Relaxed structures: Fm-3m Ir(100) on Pna21 MgGeN2(010)

4 cells of Ir(100) on 1 of MgGeN2(010), with [01-1] along [001]; the film is strained by +1.3% and −4.8% in the plane and +1.3% along its normal. The learned potential PET-MAD placed the film on the substrate, for up to three pairs of terminations. DFT then relaxed up to 6 Å on each side of the interface, with the rest of the substrate held and the rest of the film rigid, and the same atoms of each slab alone.

The interface (Ge12Ir28Mg12N24), relaxed in r2SCAN+rVV10:
76
Lattice="5.1618 0 0 0 5.4905 0 0 0 46.08" pbc="T T F"
N 0.663 3.072 7.058
Mg 5.101 4.936 7.208
N 3.093 4.948 7.342
Ge 2.328 3.316 7.476
N 3.085 2.194 8.713
Ge 2.533 0.418 8.827
Mg 5.147 2.266 8.807
N 0.681 0.328 8.946
N 3.261 5.176 10.367
Mg 2.581 3.223 10.508
Ge 5.119 5.089 10.492
N 0.478 3.295 10.602
N 0.488 0.55 12.011
Mg 2.58 0.467 12.145
Ge 5.122 2.34 12.127
N 3.262 2.415 12.25
N 0.681 3.075 13.664
Ge 2.541 3.15 13.787
Mg 0 5.024 13.769
N 3.069 4.941 13.902
N 3.069 2.195 15.308
Ge 2.541 0.405 15.424
Mg 0 2.278 15.441
N 0.681 0.33 15.546
N 3.262 5.161 16.96
Mg 2.58 3.212 17.066
Ge 5.122 5.086 17.083
N 0.488 3.295 17.199
N 0.488 0.55 18.605
Mg 2.58 0.467 18.738
Ge 5.122 2.34 18.72
N 3.262 2.415 18.843
N 0.681 3.075 20.257
Ge 2.541 3.15 20.38
Mg 0 5.024 20.362
N 3.065 4.94 20.486
N 3.067 2.197 21.899
Ge 2.543 0.408 22.001
Mg 5.158 2.263 22.031
N 0.687 0.32 22.165
N 3.278 5.152 23.516
Mg 2.575 3.233 23.671
Ge 5.12 5.04 23.689
N 0.505 3.273 23.772
N 0.514 0.519 25.194
Mg 2.571 0.531 25.206
Ge 5.13 2.342 25.298
N 3.282 2.442 25.384
Ir 0.586 0.029 27.33
Ir 3.166 2.733 27.406
Ir 0.604 2.787 27.559
Ir 3.185 5.478 27.618
Ir 1.891 1.392 29.373
Ir 4.476 1.395 29.377
Ir 1.89 4.141 29.376
Ir 4.48 4.122 29.385
Ir 0.601 0.023 31.322
Ir 3.182 2.754 31.331
Ir 3.182 0.013 31.364
Ir 0.603 2.767 31.366
Ir 1.89 1.388 33.286
Ir 4.471 1.388 33.286
Ir 1.89 4.134 33.286
Ir 4.471 4.134 33.286
Ir 0.6 0.015 35.237
Ir 3.181 0.015 35.237
Ir 0.6 2.76 35.237
Ir 3.181 2.76 35.237
Ir 1.893 1.386 37.178
Ir 4.474 1.386 37.178
Ir 1.893 4.131 37.178
Ir 4.474 4.131 37.178
Ir 0.605 0.011 39.043
Ir 3.186 0.011 39.043
Ir 0.605 2.756 39.043
Ir 3.186 2.756 39.043

The strained slab of Fm-3m Ir(100) alone (Ir28), relaxed in r2SCAN+rVV10:
28
Lattice="5.1618 0 0 0 5.4905 0 0 0 25.6" pbc="T T F"
Ir 0.576 0.009 7.04
Ir 3.157 0.009 7.04
Ir 0.576 2.754 7.04
Ir 3.157 2.754 7.04
Ir 1.866 1.381 8.893
Ir 4.447 1.381 8.893
Ir 1.866 4.127 8.893
Ir 4.447 4.127 8.893
Ir 0.576 0.009 10.854
Ir 3.156 0.009 10.854
Ir 0.576 2.754 10.854
Ir 3.156 2.754 10.854
Ir 1.866 1.382 12.799
Ir 4.446 1.382 12.799
Ir 1.866 4.128 12.799
Ir 4.446 4.128 12.799
Ir 0.576 0.009 14.75
Ir 3.157 0.009 14.75
Ir 0.576 2.754 14.75
Ir 3.157 2.754 14.75
Ir 1.868 1.379 16.691
Ir 4.449 1.379 16.691
Ir 1.868 4.125 16.691
Ir 4.449 4.125 16.691
Ir 0.58 0.004 18.556
Ir 3.161 0.004 18.556
Ir 0.58 2.75 18.556
Ir 3.161 2.75 18.556

The interface (Ge12Ir28Mg12N24), relaxed in r2SCAN+rVV10:
76
Lattice="5.1618 0 0 0 5.4905 0 0 0 46.08" pbc="T T F"
N 3.082 2.248 7.056
Mg 5.083 2.253 7.215
N 0.708 0.36 7.332
Ge 2.46 0.684 7.492
N 3.285 5.142 8.736
Mg 2.57 3.246 8.784
Ge 5.141 5.087 8.842
N 0.475 3.3 8.95
N 0.487 0.559 10.368
Mg 2.586 0.473 10.538
Ge 5.115 2.349 10.479
N 3.26 2.425 10.599
N 0.681 3.075 12.016
Ge 2.541 3.15 12.139
Mg 0 5.024 12.122
N 3.069 4.941 12.255
N 3.069 2.195 13.66
Ge 2.541 0.405 13.776
Mg 0 2.278 13.793
N 0.681 0.33 13.899
N 3.262 5.161 15.313
Mg 2.58 3.212 15.418
Ge 5.122 5.086 15.436
N 0.488 3.295 15.551
N 0.488 0.55 16.957
Mg 2.58 0.467 17.09
Ge 5.122 2.34 17.073
N 3.262 2.415 17.195
N 0.681 3.075 18.609
Ge 2.541 3.15 18.732
Mg 0 5.024 18.715
N 3.069 4.941 18.848
N 3.069 2.195 20.254
Ge 2.541 0.405 20.369
Mg 0 2.278 20.387
N 0.683 0.325 20.485
N 3.261 5.163 21.902
Mg 2.58 3.218 22.012
Ge 5.116 5.079 22.014
N 0.492 3.294 22.175
N 0.5 0.551 23.507
Mg 2.564 0.499 23.688
Ge 5.117 2.313 23.684
N 3.275 2.412 23.772
N 0.716 3.059 25.218
Mg 5.146 5.019 25.197
Ge 2.595 3.194 25.305
N 3.078 4.986 25.362
Ir 0.566 2.614 27.35
Ir 3.164 5.33 27.388
Ir 3.168 2.575 27.55
Ir 0.594 5.369 27.635
Ir 4.466 1.239 29.38
Ir 1.888 1.251 29.381
Ir 1.883 3.961 29.382
Ir 4.46 3.965 29.377
Ir 0.594 2.607 31.328
Ir 3.171 5.341 31.325
Ir 3.175 2.595 31.37
Ir 0.591 5.348 31.365
Ir 1.881 1.228 33.288
Ir 4.462 1.228 33.288
Ir 1.881 3.974 33.288
Ir 4.462 3.974 33.288
Ir 0.592 2.6 35.238
Ir 3.173 2.6 35.238
Ir 0.592 5.345 35.238
Ir 3.173 5.345 35.238
Ir 1.884 1.226 37.18
Ir 4.465 1.226 37.18
Ir 1.884 3.971 37.18
Ir 4.465 3.971 37.18
Ir 0.596 2.596 39.044
Ir 3.177 2.596 39.044
Ir 0.596 5.341 39.044
Ir 3.177 5.341 39.044
